Computed properties of Sc2Se2Te (I-4m2)

This crystal was built from Y2Se2Te (I-4m2; itself a randomly generated crystal) by replacing Y by Sc.

Method
PBE: plane-wave DFT (ABINIT), gave the structure
mBJ: DFT with a model potential (VASP), at the PBE geometry
PET-OMat-S: machine-learned potential, relaxed for itself
PBEsol: plane-wave DFT (GPAW), relaxed for itself

Computing times, on virtual CPUs of a shared server
Method | k-points | One run
PBE (ABINIT) | 6×6×6 | 2 min on 8 CPUs
PBEsol (GPAW) | 6×6×6 | not given
mBJ (VASP) | 6×6×6 | not given
PET-OMat-S | n/a | under 1 s on 1 CPU
One run is the wall time to compute the 5-atom cell from scratch, at fixed geometry with those k-points, plus any analysis of its bands, orbitals and charges, which differs between methods.

Spin-orbit coupling is left out of the properties listed below, though the crystal holds Te.

Structure
The crystal is tetragonal (I-4m2). Its primitive cell in JSON:
{"lattice_angstrom": [[0.0, -4.1606, 0.0], [-4.1606, 0.0, 0.0], [2.0803, -2.0803, -8.4508]], "species": ["Se", "Se", "Sc", "Sc", "Te"], "fractional": [[0.9106, 0.5894, 0.1787], [0.5894, 0.9106, 0.8213], [0.75, 0.75, 0.5], [0.5, 0.5, 0.0], [0.25, 0.25, 0.5]]}

Stability
At 0 K, PBE in the program VASP finds no imaginary vibration at the zone centre.

Properties
Property | Method and value
Band gap (eV) | PBE gives 0.15, mBJ gives 0.59, PBEsol gives 0.06
Formation energy (eV/atom) | PBE gives −1.322, PET-OMat-S gives −1.319
Volume per atom (Å³) | PBE gives 29.26, PET-OMat-S gives 29.22, PBEsol gives 27.93
Bulk modulus (GPa) | PET-OMat-S gives 52
Harmonic-mean hole mass (m_e) | mBJ gives 1.07
Shear modulus (GPa) | PET-OMat-S gives 15
Highest TO phonon at Γ (cm⁻¹) | PET-OMat-S gives 284